Relaxed surfaces of Fe3Bi (P63/mmc)

Miller indices refer to the conventional cell with roughly a = 5.7 Å, c = 4.4 Å. A slab's termination, or an adsorbate's site, needn't be the most stable one. Unless it was free, the lattice is the bulk crystal's, which may come from another functional.

A (10-10) slab (6 Bi and 18 Fe atoms, net moment 50.4 μB), relaxed in r2SCAN:
24
Lattice="4.3214 0 0 0 5.8291 0 0 0 27.9216" pbc="T T F"
Bi 3.241 0 7.047
Fe 3.241 2.915 7.671
Fe 1.08 1.601 8.152
Fe 1.08 4.228 8.152
Fe 3.241 1.584 9.604
Fe 3.241 4.245 9.604
Fe 1.08 2.915 10.133
Bi 1.08 0 10.617
Bi 3.241 2.915 12.226
Fe 3.241 0 12.533
Fe 1.08 1.209 13.278
Fe 1.08 4.62 13.278
Fe 3.241 1.209 14.644
Fe 3.241 4.62 14.644
Fe 1.08 0 15.389
Bi 1.08 2.915 15.695
Bi 3.241 0 17.304
Fe 3.241 2.915 17.789
Fe 1.08 1.584 18.318
Fe 1.08 4.245 18.318
Fe 3.241 1.601 19.77
Fe 3.241 4.228 19.77
Fe 1.08 2.915 20.25
Bi 1.08 0 20.875

A (21-30) slab (12 Bi and 36 Fe atoms, net moment 101 μB), relaxed in r2SCAN with the first 22 atoms held:
48
Lattice="4.3214 0 0 0 15.4222 0 0 0 26.6404" pbc="T T F"
Fe 3.241 7.067 11.046
Bi 1.08 13.219 11.094
Fe 1.08 5.695 11.31
Fe 3.241 2.016 11.514
Bi 3.241 9.914 11.73
Fe 1.08 0.644 11.778
Fe 1.08 7.982 12.102
Fe 3.241 5.238 12.63
Bi 1.08 3.305 13.002
Fe 3.241 12.575 12.954
Fe 1.08 11.203 13.218
Fe 3.241 7.524 13.422
Bi 3.241 0 13.638
Fe 1.08 6.152 13.686
Fe 1.08 13.489 14.01
Fe 3.241 10.745 14.538
Fe 3.241 2.661 14.862
Bi 1.08 8.813 14.91
Fe 1.08 1.289 15.126
Fe 3.241 13.032 15.33
Bi 3.241 5.508 15.546
Fe 1.08 11.66 15.594
Fe 3.241 11.686 7.345
Bi 3.241 14.53 7.714
Fe 1.08 10.425 7.798
Fe 1.08 12.725 8.359
Fe 3.241 9.689 8.94
Bi 1.08 7.788 9.076
Fe 3.241 1.517 9.246
Fe 1.08 0.13 9.399
Fe 3.241 12.045 9.617
Bi 3.241 4.383 9.687
Fe 1.08 10.574 10.085
Fe 1.08 2.536 10.234
Fe 3.241 15.047 10.693
Fe 1.08 3.68 15.947
Fe 3.241 0.769 16.407
Fe 3.241 8.153 16.555
Fe 1.08 6.682 17.023
Bi 1.08 14.344 16.953
Fe 3.241 3.175 17.241
Fe 1.08 1.788 17.395
Bi 3.241 10.939 17.564
Fe 1.08 9.038 17.701
Fe 3.241 6.002 18.282
Fe 3.241 8.302 18.843
Bi 1.08 4.197 18.927
Fe 1.08 7.041 19.296

A (11-20) slab (8 Bi and 24 Fe atoms, net moment 67.5 μB), relaxed in r2SCAN with the first 12 atoms held:
32
Lattice="4.3214 0 0 0 10.0962 0 0 0 25.6236" pbc="T T F"
Fe 1.08 1.397 11.355
Bi 3.241 3.365 11.355
Bi 1.08 6.731 11.355
Fe 3.241 8.699 11.355
Fe 3.241 0.699 12.564
Fe 1.08 9.398 12.564
Fe 1.08 4.35 13.059
Fe 3.241 5.747 13.059
Bi 1.08 1.683 14.269
Fe 3.241 3.651 14.269
Fe 1.08 6.445 14.269
Bi 3.241 8.414 14.269
Fe 1.08 4.38 7.472
Fe 3.241 5.716 7.472
Bi 1.08 1.66 8.308
Bi 3.241 8.436 8.308
Fe 3.241 3.518 8.579
Fe 1.08 6.579 8.579
Fe 1.08 4.311 9.761
Fe 3.241 5.786 9.761
Fe 3.241 0.704 10.105
Fe 1.08 9.392 10.105
Fe 1.08 4.344 15.519
Fe 3.241 5.752 15.519
Fe 3.241 0.738 15.863
Fe 1.08 9.359 15.863
Fe 1.08 1.531 17.044
Fe 3.241 8.566 17.044
Bi 3.241 3.388 17.316
Bi 1.08 6.708 17.316
Fe 3.241 0.668 18.152
Fe 1.08 9.428 18.152
